Relaxed surfaces of MnFe4 (Fmmm)

Miller indices refer to the conventional cell with roughly a = 2.8 Å, b = 4.0 Å, c = 20.1 Å. A slab's termination, or an adsorbate's site, needn't be the most stable one. Unless it was free, the lattice is the bulk crystal's, which may come from another functional.

A (001) slab (8 Fe and 2 Mn atoms, net moment 0.9 μB), relaxed in RPBE with the first 5 atoms held:
10
Lattice="2.4757 0 0 -0.813 2.3384 0 0 0 32.6064" pbc="T T F"
Fe 0.831 1.169 5.906
Fe 0 0 7.933
Fe 0.831 1.169 9.979
Fe 0 0 12.026
Mn 0.831 1.169 14.064
Fe 0 0 16.044
Fe 0.831 1.169 18.089
Fe 0 0 20.129
Fe 0.831 1.169 22.159
Mn 0 0 24.093

A (001) slab with H added as an adsorbate (56 Fe, 1 H and 14 Mn atoms, net moment 4.8 μB), relaxed in RPBE with the first 35 atoms held:
71
Lattice="-4.1017 4.6768 0 -6.6141 -2.3384 0 0 0 32.6064" pbc="T T F"
Fe -5.783 -1.169 5.906
Fe -3.307 -1.169 5.906
Fe -9.072 1.169 5.906
Fe -6.596 1.169 5.906
Fe -4.12 1.169 5.906
Fe -1.644 1.169 5.906
Fe -4.933 3.508 5.906
Fe -7.427 0 7.933
Fe -4.951 0 7.933
Fe -2.476 0 7.933
Fe 0 0 7.933
Fe -8.24 2.338 7.933
Fe -5.764 2.338 7.933
Fe -3.289 2.338 7.933
Fe -5.783 -1.169 9.979
Fe -3.307 -1.169 9.979
Fe -9.072 1.169 9.979
Fe -6.596 1.169 9.979
Fe -4.12 1.169 9.979
Fe -1.644 1.169 9.979
Fe -4.933 3.508 9.979
Fe -7.427 0 12.026
Fe -4.951 0 12.026
Fe -2.476 0 12.026
Fe 0 0 12.026
Fe -8.24 2.338 12.026
Fe -5.764 2.338 12.026
Fe -3.289 2.338 12.026
Mn -5.783 -1.169 14.064
Mn -3.307 -1.169 14.064
Mn -9.072 1.169 14.064
Mn -6.596 1.169 14.064
Mn -4.12 1.169 14.064
Mn -1.644 1.169 14.064
Mn -4.933 3.508 14.064
Fe -7.495 0.047 16.042
Fe -5.02 0.047 16.041
Fe -2.543 0.048 16.044
Fe -0.067 0.048 16.042
Fe -8.308 2.387 16.042
Fe -5.832 2.386 16.041
Fe -3.357 2.386 16.041
Fe -5.854 -1.12 18.081
Fe -3.379 -1.119 18.084
Fe -9.142 1.22 18.083
Fe -6.667 1.217 18.083
Fe -4.189 1.22 18.08
Fe -1.714 1.218 18.084
Fe -5.005 3.557 18.08
Fe -7.499 0.047 20.139
Fe -0.081 0.046 20.132
Fe -5.016 0.055 20.127
Fe -2.546 0.053 20.146
Fe -8.318 2.388 20.135
Fe -5.841 2.387 20.127
Fe -3.355 2.394 20.128
Fe -5.863 -1.121 22.139
Fe -3.368 -1.128 22.181
Fe -9.122 1.228 22.177
Fe -6.693 1.216 22.159
Fe -4.187 1.237 22.172
Fe -1.748 1.23 22.211
Fe -5.015 3.541 22.184
Mn -5.026 0.077 24.12
Mn -0.091 0.054 24.151
Mn -7.43 0.004 24.298
Mn -5.879 2.261 24.284
Mn -8.38 2.446 24.306
Mn -3.348 2.498 24.291
Mn -2.563 0.016 24.389
H -7.034 3.126 25.356

A (001) slab (56 Fe and 14 Mn atoms, net moment 4.3 μB), relaxed in RPBE with the first 35 atoms held:
70
Lattice="-4.1017 4.6768 0 -6.6141 -2.3384 0 0 0 32.6064" pbc="T T F"
Fe -5.783 -1.169 5.906
Fe -3.307 -1.169 5.906
Fe -9.072 1.169 5.906
Fe -6.596 1.169 5.906
Fe -4.12 1.169 5.906
Fe -1.644 1.169 5.906
Fe -4.933 3.508 5.906
Fe -7.427 0 7.933
Fe -4.951 0 7.933
Fe -2.476 0 7.933
Fe 0 0 7.933
Fe -8.24 2.338 7.933
Fe -5.764 2.338 7.933
Fe -3.289 2.338 7.933
Fe -5.783 -1.169 9.979
Fe -3.307 -1.169 9.979
Fe -9.072 1.169 9.979
Fe -6.596 1.169 9.979
Fe -4.12 1.169 9.979
Fe -1.644 1.169 9.979
Fe -4.933 3.508 9.979
Fe -7.427 0 12.026
Fe -4.951 0 12.026
Fe -2.476 0 12.026
Fe 0 0 12.026
Fe -8.24 2.338 12.026
Fe -5.764 2.338 12.026
Fe -3.289 2.338 12.026
Mn -5.783 -1.169 14.064
Mn -3.307 -1.169 14.064
Mn -9.072 1.169 14.064
Mn -6.596 1.169 14.064
Mn -4.12 1.169 14.064
Mn -1.644 1.169 14.064
Mn -4.933 3.508 14.064
Fe -7.495 0.047 16.042
Fe -5.019 0.047 16.042
Fe -2.543 0.048 16.045
Fe -0.067 0.049 16.042
Fe -8.308 2.387 16.042
Fe -5.832 2.386 16.042
Fe -3.357 2.386 16.042
Fe -5.852 -1.12 18.082
Fe -3.377 -1.119 18.085
Fe -9.14 1.22 18.083
Fe -6.665 1.217 18.083
Fe -4.188 1.219 18.081
Fe -1.713 1.217 18.085
Fe -5.004 3.556 18.081
Fe -7.494 0.046 20.136
Fe -2.545 0.049 20.149
Fe -0.078 0.042 20.131
Fe -5.012 0.055 20.131
Fe -8.311 2.39 20.136
Fe -5.838 2.385 20.128
Fe -3.354 2.39 20.128
Fe -5.852 -1.121 22.139
Fe -3.355 -1.133 22.198
Fe -9.12 1.219 22.161
Fe -6.685 1.216 22.162
Fe -4.182 1.232 22.184
Fe -1.734 1.23 22.199
Fe -5.01 3.541 22.185
Mn -4.996 0.041 24.149
Mn -0.092 0.057 24.15
Mn -7.411 0.017 24.285
Mn -5.865 2.26 24.303
Mn -8.397 2.422 24.28
Mn -3.33 2.511 24.298
Mn -2.545 0.049 24.38

A (001) slab with Cl added as an adsorbate (1 Cl, 56 Fe and 14 Mn atoms, net moment 10.3 μB), relaxed in RPBE with the first 35 atoms held:
71
Lattice="-4.1017 4.6768 0 -6.6141 -2.3384 0 0 0 32.6064" pbc="T T F"
Fe -5.783 -1.169 5.906
Fe -3.307 -1.169 5.906
Fe -9.072 1.169 5.906
Fe -6.596 1.169 5.906
Fe -4.12 1.169 5.906
Fe -1.644 1.169 5.906
Fe -4.933 3.508 5.906
Fe -7.427 0 7.933
Fe -4.951 0 7.933
Fe -2.476 0 7.933
Fe 0 0 7.933
Fe -8.24 2.338 7.933
Fe -5.764 2.338 7.933
Fe -3.289 2.338 7.933
Fe -5.783 -1.169 9.979
Fe -3.307 -1.169 9.979
Fe -9.072 1.169 9.979
Fe -6.596 1.169 9.979
Fe -4.12 1.169 9.979
Fe -1.644 1.169 9.979
Fe -4.933 3.508 9.979
Fe -7.427 0 12.026
Fe -4.951 0 12.026
Fe -2.476 0 12.026
Fe 0 0 12.026
Fe -8.24 2.338 12.026
Fe -5.764 2.338 12.026
Fe -3.289 2.338 12.026
Mn -5.783 -1.169 14.064
Mn -3.307 -1.169 14.064
Mn -9.072 1.169 14.064
Mn -6.596 1.169 14.064
Mn -4.12 1.169 14.064
Mn -1.644 1.169 14.064
Mn -4.933 3.508 14.064
Fe -7.42 -0.006 16.042
Fe -4.945 -0.005 16.042
Fe -2.468 -0.005 16.044
Fe -10.708 2.333 16.043
Fe -8.232 2.334 16.041
Fe -5.756 2.335 16.044
Fe -3.282 2.332 16.042
Fe -5.776 -1.174 18.086
Fe -9.063 1.167 18.082
Fe -6.59 1.163 18.089
Fe -4.115 1.162 18.081
Fe -1.636 1.165 18.085
Fe -7.401 3.502 18.085
Fe -4.927 3.502 18.084
Fe -7.417 0.002 20.146
Fe -4.943 -0.007 20.142
Fe -2.47 -0.004 20.136
Fe -10.709 2.338 20.137
Fe -8.235 2.343 20.139
Fe -5.767 2.327 20.14
Fe -3.289 2.336 20.117
Fe -9.061 1.177 22.141
Fe -5.794 -1.17 22.202
Fe -6.597 1.163 22.182
Fe -4.128 1.173 22.19
Fe -1.657 1.182 22.168
Fe -7.401 3.497 22.195
Fe -4.944 3.523 22.193
Mn -3.287 2.469 24.086
Mn -8.212 2.295 24.225
Mn -7.489 0.014 24.306
Mn -4.997 0.039 24.256
Mn -2.528 0.113 24.286
Mn -5.795 2.325 24.326
Mn -4.185 4.646 24.305
Cl -5.275 -1.52 26.107

A (001) slab with H added as an adsorbate (56 Fe, 1 H and 14 Mn atoms, net moment 12.2 μB), relaxed in RPBE with the first 35 atoms held:
71
Lattice="-4.1017 4.6768 0 -6.6141 -2.3384 0 0 0 32.6064" pbc="T T F"
Fe -5.783 -1.169 5.906
Fe -3.307 -1.169 5.906
Fe -9.072 1.169 5.906
Fe -6.596 1.169 5.906
Fe -4.12 1.169 5.906
Fe -1.644 1.169 5.906
Fe -4.933 3.508 5.906
Fe -7.427 0 7.933
Fe -4.951 0 7.933
Fe -2.476 0 7.933
Fe 0 0 7.933
Fe -8.24 2.338 7.933
Fe -5.764 2.338 7.933
Fe -3.289 2.338 7.933
Fe -5.783 -1.169 9.979
Fe -3.307 -1.169 9.979
Fe -9.072 1.169 9.979
Fe -6.596 1.169 9.979
Fe -4.12 1.169 9.979
Fe -1.644 1.169 9.979
Fe -4.933 3.508 9.979
Fe -7.427 0 12.026
Fe -4.951 0 12.026
Fe -2.476 0 12.026
Fe 0 0 12.026
Fe -8.24 2.338 12.026
Fe -5.764 2.338 12.026
Fe -3.289 2.338 12.026
Mn -5.783 -1.169 14.064
Mn -3.307 -1.169 14.064
Mn -9.072 1.169 14.064
Mn -6.596 1.169 14.064
Mn -4.12 1.169 14.064
Mn -1.644 1.169 14.064
Mn -4.933 3.508 14.064
Fe -7.422 -0.004 16.046
Fe -4.945 -0.004 16.045
Fe -2.47 -0.004 16.045
Fe -10.71 2.333 16.046
Fe -8.235 2.335 16.044
Fe -5.759 2.334 16.047
Fe -3.283 2.334 16.045
Fe -5.778 -1.173 18.09
Fe -9.064 1.167 18.085
Fe -6.591 1.165 18.094
Fe -4.116 1.163 18.086
Fe -1.637 1.167 18.091
Fe -7.402 3.503 18.087
Fe -4.929 3.502 18.09
Fe -4.955 -0.016 20.142
Fe -2.469 -0.001 20.139
Fe -10.71 2.334 20.138
Fe -8.229 2.343 20.14
Fe -3.283 2.336 20.124
Fe -7.418 0.001 20.16
Fe -5.763 2.328 20.156
Fe -5.789 -1.18 22.2
Fe -9.063 1.172 22.158
Fe -6.583 1.168 22.214
Fe -4.12 1.163 22.152
Fe -1.613 1.162 22.191
Fe -7.395 3.508 22.177
Fe -4.945 3.504 22.189
Mn -3.252 2.304 24.122
Mn -4.972 0.04 24.194
Mn -2.518 0.038 24.231
Mn -8.177 2.287 24.182
Mn -4.049 4.615 24.299
Mn -7.451 0.003 24.39
Mn -5.7 2.347 24.401
H -5.438 3.943 25.334

A (001) slab with H added as an adsorbate (56 Fe, 1 H and 14 Mn atoms, net moment 12.5 μB), relaxed in RPBE with the first 35 atoms held:
71
Lattice="-4.1017 4.6768 0 -6.6141 -2.3384 0 0 0 32.6064" pbc="T T F"
Mn -7.427 0 6.01
Mn -4.951 0 6.01
Mn -2.476 0 6.01
Mn 0 0 6.01
Mn -8.24 2.338 6.01
Mn -5.764 2.338 6.01
Mn -3.289 2.338 6.01
Fe -5.783 -1.169 7.945
Fe -3.307 -1.169 7.945
Fe -9.072 1.169 7.945
Fe -6.596 1.169 7.945
Fe -4.12 1.169 7.945
Fe -1.644 1.169 7.945
Fe -4.933 3.508 7.945
Fe -7.427 0 9.975
Fe -4.951 0 9.975
Fe -2.476 0 9.975
Fe 0 0 9.975
Fe -8.24 2.338 9.975
Fe -5.764 2.338 9.975
Fe -3.289 2.338 9.975
Fe -5.783 -1.169 12.023
Fe -3.307 -1.169 12.023
Fe -9.072 1.169 12.023
Fe -6.596 1.169 12.023
Fe -4.12 1.169 12.023
Fe -1.644 1.169 12.023
Fe -4.933 3.508 12.023
Fe -7.427 0 14.064
Fe -4.951 0 14.064
Fe -2.476 0 14.064
Fe 0 0 14.064
Fe -8.24 2.338 14.064
Fe -5.764 2.338 14.064
Fe -3.289 2.338 14.064
Mn -5.783 -1.164 16.044
Mn -3.308 -1.169 16.043
Mn -9.075 1.172 16.042
Mn -6.595 1.17 16.042
Mn -4.12 1.172 16.039
Mn -1.639 1.168 16.042
Mn -4.938 3.511 16.041
Fe -7.43 0.001 18.08
Fe -4.953 0.001 18.081
Fe -2.477 0.002 18.078
Fe 0 0.001 18.079
Fe -8.24 2.34 18.081
Fe -5.764 2.34 18.08
Fe -3.289 2.34 18.08
Fe -5.783 -1.166 20.118
Fe -3.309 -1.168 20.117
Fe -9.073 1.171 20.118
Fe -6.596 1.171 20.119
Fe -4.121 1.171 20.119
Fe -1.644 1.17 20.116
Fe -4.936 3.508 20.117
Fe -7.43 0.002 22.164
Fe -4.955 -0.002 22.175
Fe -2.48 0.003 22.161
Fe -8.238 2.339 22.167
Fe -5.759 2.343 22.173
Fe -3.289 2.339 22.172
Fe -4.101 4.676 22.157
Fe -5.79 -1.165 24.209
Fe -3.313 -1.167 24.188
Fe -9.055 1.16 24.189
Fe -6.589 1.177 24.194
Fe -4.125 1.17 24.195
Fe -1.646 1.165 24.187
Fe -4.935 3.513 24.21
H -0.425 0.304 25.181

A (001) slab with H added as an adsorbate (56 Fe, 1 H and 14 Mn atoms, net moment 12.1 μB), relaxed in RPBE with the first 35 atoms held:
71
Lattice="-4.1017 4.6768 0 -6.6141 -2.3384 0 0 0 32.6064" pbc="T T F"
Fe -5.783 -1.169 5.906
Fe -3.307 -1.169 5.906
Fe -9.072 1.169 5.906
Fe -6.596 1.169 5.906
Fe -4.12 1.169 5.906
Fe -1.644 1.169 5.906
Fe -4.933 3.508 5.906
Fe -7.427 0 7.933
Fe -4.951 0 7.933
Fe -2.476 0 7.933
Fe 0 0 7.933
Fe -8.24 2.338 7.933
Fe -5.764 2.338 7.933
Fe -3.289 2.338 7.933
Fe -5.783 -1.169 9.979
Fe -3.307 -1.169 9.979
Fe -9.072 1.169 9.979
Fe -6.596 1.169 9.979
Fe -4.12 1.169 9.979
Fe -1.644 1.169 9.979
Fe -4.933 3.508 9.979
Fe -7.427 0 12.026
Fe -4.951 0 12.026
Fe -2.476 0 12.026
Fe 0 0 12.026
Fe -8.24 2.338 12.026
Fe -5.764 2.338 12.026
Fe -3.289 2.338 12.026
Mn -5.783 -1.169 14.064
Mn -3.307 -1.169 14.064
Mn -9.072 1.169 14.064
Mn -6.596 1.169 14.064
Mn -4.12 1.169 14.064
Mn -1.644 1.169 14.064
Mn -4.933 3.508 14.064
Fe -7.422 -0.004 16.045
Fe -4.946 -0.003 16.043
Fe -2.47 -0.004 16.044
Fe -10.71 2.333 16.044
Fe -8.235 2.334 16.042
Fe -5.759 2.334 16.045
Fe -3.283 2.335 16.044
Fe -5.779 -1.174 18.086
Fe -9.064 1.166 18.082
Fe -6.59 1.165 18.092
Fe -4.116 1.164 18.083
Fe -1.636 1.169 18.088
Fe -7.402 3.503 18.083
Fe -4.929 3.503 18.088
Fe -4.955 -0.016 20.132
Fe -2.465 0.003 20.132
Fe -8.231 2.339 20.133
Fe -3.281 2.337 20.125
Fe -4.097 4.671 20.137
Fe -7.421 0.002 20.16
Fe -5.763 2.329 20.15
Fe -4.118 1.174 22.134
Fe -7.402 3.509 22.145
Fe -5.792 -1.172 22.176
Fe -9.057 1.18 22.183
Fe -6.583 1.175 22.208
Fe -1.618 1.152 22.206
Fe -4.941 3.505 22.19
Mn -3.268 2.282 24.144
Mn -2.535 0.009 24.161
Mn -4.99 0.061 24.17
Mn -8.154 2.321 24.189
Mn -10.65 2.273 24.302
Mn -7.476 0.009 24.391
Mn -5.685 2.371 24.406
H -6.953 3.351 25.295

A (001) slab (56 Fe and 14 Mn atoms, net moment 11.7 μB), relaxed in RPBE with the first 35 atoms held:
70
Lattice="-4.1017 4.6768 0 -6.6141 -2.3384 0 0 0 32.6064" pbc="T T F"
Fe -5.783 -1.169 5.906
Fe -3.307 -1.169 5.906
Fe -9.072 1.169 5.906
Fe -6.596 1.169 5.906
Fe -4.12 1.169 5.906
Fe -1.644 1.169 5.906
Fe -4.933 3.508 5.906
Fe -7.427 0 7.933
Fe -4.951 0 7.933
Fe -2.476 0 7.933
Fe 0 0 7.933
Fe -8.24 2.338 7.933
Fe -5.764 2.338 7.933
Fe -3.289 2.338 7.933
Fe -5.783 -1.169 9.979
Fe -3.307 -1.169 9.979
Fe -9.072 1.169 9.979
Fe -6.596 1.169 9.979
Fe -4.12 1.169 9.979
Fe -1.644 1.169 9.979
Fe -4.933 3.508 9.979
Fe -7.427 0 12.026
Fe -4.951 0 12.026
Fe -2.476 0 12.026
Fe 0 0 12.026
Fe -8.24 2.338 12.026
Fe -5.764 2.338 12.026
Fe -3.289 2.338 12.026
Mn -5.783 -1.169 14.064
Mn -3.307 -1.169 14.064
Mn -9.072 1.169 14.064
Mn -6.596 1.169 14.064
Mn -4.12 1.169 14.064
Mn -1.644 1.169 14.064
Mn -4.933 3.508 14.064
Fe -7.421 -0.005 16.044
Fe -4.944 -0.005 16.042
Fe -2.469 -0.004 16.043
Fe -10.709 2.333 16.043
Fe -8.234 2.334 16.042
Fe -5.758 2.334 16.044
Fe -3.282 2.334 16.043
Fe -5.777 -1.175 18.084
Fe -9.063 1.165 18.081
Fe -6.589 1.164 18.09
Fe -4.116 1.162 18.081
Fe -1.636 1.166 18.087
Fe -7.401 3.502 18.084
Fe -4.928 3.5 18.087
Fe -4.952 -0.017 20.134
Fe -2.467 -0.003 20.133
Fe -8.226 2.342 20.134
Fe -3.282 2.333 20.12
Fe -4.097 4.668 20.133
Fe -7.417 0 20.152
Fe -5.761 2.326 20.152
Fe -5.781 -1.178 22.168
Fe -9.063 1.162 22.155
Fe -6.589 1.162 22.204
Fe -4.116 1.163 22.153
Fe -1.611 1.16 22.188
Fe -7.397 3.503 22.167
Fe -4.953 3.503 22.19
Mn -3.284 2.327 24.141
Mn -5 0.032 24.182
Mn -2.528 0.041 24.228
Mn -10.642 2.28 24.236
Mn -8.172 2.29 24.182
Mn -7.471 -0.013 24.399
Mn -5.708 2.334 24.395

A (001) slab with H added as an adsorbate (32 Fe, 1 H and 8 Mn atoms, net moment 7.8 μB), relaxed in RPBE with the first 32 atoms held:
41
Lattice="4.9514 0 0 -1.626 4.6768 0 0 0 32.6064" pbc="T T F"
Fe 0.831 1.169 5.906
Fe 3.307 1.169 5.906
Fe 0.018 3.508 5.906
Fe 2.494 3.508 5.906
Fe 0 0 7.933
Fe 2.476 0 7.933
Fe -0.813 2.338 7.933
Fe 1.663 2.338 7.933
Fe 0.831 1.169 9.979
Fe 3.307 1.169 9.979
Fe 0.018 3.508 9.979
Fe 2.494 3.508 9.979
Fe 0 0 12.026
Fe 2.476 0 12.026
Fe -0.813 2.338 12.026
Fe 1.663 2.338 12.026
Mn 0.831 1.169 14.064
Mn 3.307 1.169 14.064
Mn 0.018 3.508 14.064
Mn 2.494 3.508 14.064
Fe 0 0 16.042
Fe 2.476 0 16.042
Fe -0.813 2.338 16.042
Fe 1.663 2.338 16.042
Fe 0.831 1.169 18.083
Fe 3.307 1.169 18.083
Fe 0.018 3.508 18.083
Fe 2.494 3.508 18.083
Fe 0 0 20.132
Fe 2.476 0 20.132
Fe -0.813 2.338 20.132
Fe 1.663 2.338 20.132
Fe 0.039 3.505 22.15
Fe 2.474 3.51 22.15
Fe 0.844 1.162 22.183
Fe 3.294 1.176 22.183
Mn -0.769 2.38 24.185
Mn 3.281 4.635 24.185
Mn 2.467 0.008 24.276
Mn 1.671 2.331 24.276
H -1.22 3.508 25.435

A (001) slab with H added as an adsorbate (32 Fe, 1 H and 8 Mn atoms, net moment 2.8 μB), relaxed in RPBE with the first 32 atoms held:
41
Lattice="4.9514 0 0 -1.626 4.6768 0 0 0 32.6064" pbc="T T F"
Fe 0.831 1.169 5.906
Fe 3.307 1.169 5.906
Fe 0.018 3.508 5.906
Fe 2.494 3.508 5.906
Fe 0 0 7.933
Fe 2.476 0 7.933
Fe -0.813 2.338 7.933
Fe 1.663 2.338 7.933
Fe 0.831 1.169 9.979
Fe 3.307 1.169 9.979
Fe 0.018 3.508 9.979
Fe 2.494 3.508 9.979
Fe 0 0 12.026
Fe 2.476 0 12.026
Fe -0.813 2.338 12.026
Fe 1.663 2.338 12.026
Mn 0.831 1.169 14.064
Mn 3.307 1.169 14.064
Mn 0.018 3.508 14.064
Mn 2.494 3.508 14.064
Fe 0 0 16.042
Fe 2.476 0 16.042
Fe -0.813 2.338 16.042
Fe 1.663 2.338 16.042
Fe 0.831 1.169 18.083
Fe 3.307 1.169 18.083
Fe 0.018 3.508 18.083
Fe 2.494 3.508 18.083
Fe 0 0 20.132
Fe 2.476 0 20.132
Fe -0.813 2.338 20.132
Fe 1.663 2.338 20.132
Fe 0.839 1.164 22.174
Fe 3.3 1.163 22.151
Fe 0.022 3.516 22.151
Fe 2.484 3.515 22.209
Mn 2.45 0.018 24.089
Mn 4.075 2.383 24.142
Mn 4.931 0.041 24.361
Mn 1.618 2.344 24.361
H 0.244 1.587 25.345

A (001) slab (32 Fe and 8 Mn atoms, net moment 7.9 μB), relaxed in RPBE with the first 32 atoms held:
40
Lattice="4.9514 0 0 -1.626 4.6768 0 0 0 32.6064" pbc="T T F"
Fe 0.831 1.169 5.906
Fe 3.307 1.169 5.906
Fe 0.018 3.508 5.906
Fe 2.494 3.508 5.906
Fe 0 0 7.933
Fe 2.476 0 7.933
Fe -0.813 2.338 7.933
Fe 1.663 2.338 7.933
Fe 0.831 1.169 9.979
Fe 3.307 1.169 9.979
Fe 0.018 3.508 9.979
Fe 2.494 3.508 9.979
Fe 0 0 12.026
Fe 2.476 0 12.026
Fe -0.813 2.338 12.026
Fe 1.663 2.338 12.026
Mn 0.831 1.169 14.064
Mn 3.307 1.169 14.064
Mn 0.018 3.508 14.064
Mn 2.494 3.508 14.064
Fe 0 0 16.042
Fe 2.476 0 16.042
Fe -0.813 2.338 16.042
Fe 1.663 2.338 16.042
Fe 0.831 1.169 18.083
Fe 3.307 1.169 18.083
Fe 0.018 3.508 18.083
Fe 2.494 3.508 18.083
Fe 0 0 20.132
Fe 2.476 0 20.132
Fe -0.813 2.338 20.132
Fe 1.663 2.338 20.132
Fe 0.833 1.168 22.183
Fe 3.309 1.169 22.161
Fe 0.019 3.506 22.161
Fe 2.495 3.507 22.183
Mn 0.855 4.673 24.148
Mn -0.808 2.335 24.15
Mn 1.668 2.334 24.384
Mn -1.62 4.673 24.384

A (001) slab (32 Fe and 8 Mn atoms, net moment 9.2 μB), relaxed in RPBE with the first 32 atoms held:
40
Lattice="4.9514 0 0 -1.626 4.6768 0 0 0 32.6064" pbc="T T F"
Fe 0.831 1.169 5.906
Fe 3.307 1.169 5.906
Fe 0.018 3.508 5.906
Fe 2.494 3.508 5.906
Fe 0 0 7.933
Fe 2.476 0 7.933
Fe -0.813 2.338 7.933
Fe 1.663 2.338 7.933
Fe 0.831 1.169 9.979
Fe 3.307 1.169 9.979
Fe 0.018 3.508 9.979
Fe 2.494 3.508 9.979
Fe 0 0 12.026
Fe 2.476 0 12.026
Fe -0.813 2.338 12.026
Fe 1.663 2.338 12.026
Mn 0.831 1.169 14.064
Mn 3.307 1.169 14.064
Mn 0.018 3.508 14.064
Mn 2.494 3.508 14.064
Fe 0 0 16.042
Fe 2.476 0 16.042
Fe -0.813 2.338 16.042
Fe 1.663 2.338 16.042
Fe 0.831 1.169 18.083
Fe 3.307 1.169 18.083
Fe 0.018 3.508 18.083
Fe 2.494 3.508 18.083
Fe 0 0 20.132
Fe 2.476 0 20.132
Fe -0.813 2.338 20.132
Fe 1.663 2.338 20.132
Fe 0.847 1.156 22.161
Fe 3.292 1.182 22.161
Fe 0.034 3.496 22.163
Fe 2.478 3.519 22.163
Mn 2.481 0.001 24.231
Mn -0.811 2.34 24.198
Mn 1.657 2.337 24.231
Mn 3.323 4.676 24.198

A (001) slab with CH3 added as an adsorbate (1 C, 56 Fe, 3 H and 14 Mn atoms, net moment 10.1 μB), relaxed in RPBE with the first 35 atoms held:
74
Lattice="-4.1017 4.6768 0 -6.6141 -2.3384 0 0 0 32.6064" pbc="T T F"
Fe -5.783 -1.169 5.906
Fe -3.307 -1.169 5.906
Fe -9.072 1.169 5.906
Fe -6.596 1.169 5.906
Fe -4.12 1.169 5.906
Fe -1.644 1.169 5.906
Fe -4.933 3.508 5.906
Fe -7.427 0 7.933
Fe -4.951 0 7.933
Fe -2.476 0 7.933
Fe 0 0 7.933
Fe -8.24 2.338 7.933
Fe -5.764 2.338 7.933
Fe -3.289 2.338 7.933
Fe -5.783 -1.169 9.979
Fe -3.307 -1.169 9.979
Fe -9.072 1.169 9.979
Fe -6.596 1.169 9.979
Fe -4.12 1.169 9.979
Fe -1.644 1.169 9.979
Fe -4.933 3.508 9.979
Fe -7.427 0 12.026
Fe -4.951 0 12.026
Fe -2.476 0 12.026
Fe 0 0 12.026
Fe -8.24 2.338 12.026
Fe -5.764 2.338 12.026
Fe -3.289 2.338 12.026
Mn -5.783 -1.169 14.064
Mn -3.307 -1.169 14.064
Mn -9.072 1.169 14.064
Mn -6.596 1.169 14.064
Mn -4.12 1.169 14.064
Mn -1.644 1.169 14.064
Mn -4.933 3.508 14.064
Fe -7.429 0.002 16.043
Fe -4.955 0.003 16.043
Fe -2.479 0.001 16.043
Fe -0.004 0.001 16.042
Fe -8.244 2.34 16.043
Fe -5.768 2.341 16.043
Fe -3.292 2.34 16.044
Fe -5.784 -1.168 18.083
Fe -3.31 -1.169 18.086
Fe -9.074 1.169 18.089
Fe -6.599 1.169 18.082
Fe -4.121 1.172 18.086
Fe -1.648 1.171 18.083
Fe -4.934 3.509 18.081
Fe -6.609 -2.331 20.132
Fe -7.437 -0.012 20.135
Fe -4.949 0.006 20.131
Fe -2.476 0 20.132
Fe -8.242 2.333 20.142
Fe -5.764 2.34 20.126
Fe -3.293 2.341 20.154
Fe -5.769 -1.169 22.163
Fe -3.322 -1.162 22.166
Fe -9.071 1.175 22.184
Fe -6.6 1.165 22.156
Fe -4.102 1.16 22.207
Fe -1.657 1.181 22.18
Fe -4.921 3.525 22.178
Mn -5.754 2.345 24.127
Mn -6.554 -2.271 24.219
Mn -7.489 0.011 24.202
Mn -5.053 0.07 24.241
Mn -2.481 -0.049 24.25
Mn -8.16 2.337 24.314
Mn -3.353 2.4 24.367
C -6.365 -0.769 25.89
H -6.38 -1.812 26.298
H -5.414 -0.324 26.283
H -7.176 -0.23 26.424

A (001) slab with S added as an adsorbate (56 Fe, 14 Mn and 1 S atoms, net moment 15.8 μB), relaxed in RPBE with the first 35 atoms held:
71
Lattice="-4.1017 4.6768 0 -6.6141 -2.3384 0 0 0 32.6064" pbc="T T F"
Fe -5.783 -1.169 5.906
Fe -3.307 -1.169 5.906
Fe -9.072 1.169 5.906
Fe -6.596 1.169 5.906
Fe -4.12 1.169 5.906
Fe -1.644 1.169 5.906
Fe -4.933 3.508 5.906
Fe -7.427 0 7.933
Fe -4.951 0 7.933
Fe -2.476 0 7.933
Fe 0 0 7.933
Fe -8.24 2.338 7.933
Fe -5.764 2.338 7.933
Fe -3.289 2.338 7.933
Fe -5.783 -1.169 9.979
Fe -3.307 -1.169 9.979
Fe -9.072 1.169 9.979
Fe -6.596 1.169 9.979
Fe -4.12 1.169 9.979
Fe -1.644 1.169 9.979
Fe -4.933 3.508 9.979
Fe -7.427 0 12.026
Fe -4.951 0 12.026
Fe -2.476 0 12.026
Fe 0 0 12.026
Fe -8.24 2.338 12.026
Fe -5.764 2.338 12.026
Fe -3.289 2.338 12.026
Mn -5.783 -1.169 14.064
Mn -3.307 -1.169 14.064
Mn -9.072 1.169 14.064
Mn -6.596 1.169 14.064
Mn -4.12 1.169 14.064
Mn -1.644 1.169 14.064
Mn -4.933 3.508 14.064
Fe -7.427 0 16.045
Fe -4.952 0 16.043
Fe -2.476 0 16.045
Fe 0 0 16.043
Fe -8.24 2.338 16.045
Fe -5.765 2.339 16.042
Fe -3.288 2.338 16.042
Fe -5.783 -1.169 18.078
Fe -3.306 -1.167 18.093
Fe -9.07 1.171 18.085
Fe -6.598 1.168 18.085
Fe -4.118 1.171 18.082
Fe -1.645 1.167 18.093
Fe -4.935 3.506 18.082
Fe -7.43 -0.002 20.147
Fe -4.953 0.003 20.128
Fe -8.237 2.341 20.147
Fe -5.77 2.328 20.135
Fe -3.284 2.349 20.135
Fe -4.101 4.674 20.128
Fe -2.476 0 20.16
Fe -4.105 1.181 22.146
Fe -4.948 3.496 22.146
Fe -5.783 -1.169 22.155
Fe -3.319 -1.168 22.192
Fe -9.051 1.176 22.212
Fe -6.616 1.163 22.212
Fe -1.633 1.168 22.192
Mn -4.86 0.051 24.125
Mn -4.193 4.626 24.125
Mn -3.224 2.27 24.181
Mn -5.829 2.407 24.181
Mn -7.339 -0.053 24.423
Mn -2.476 0 24.35
Mn -8.328 2.391 24.423
S -5.783 -1.169 25.877
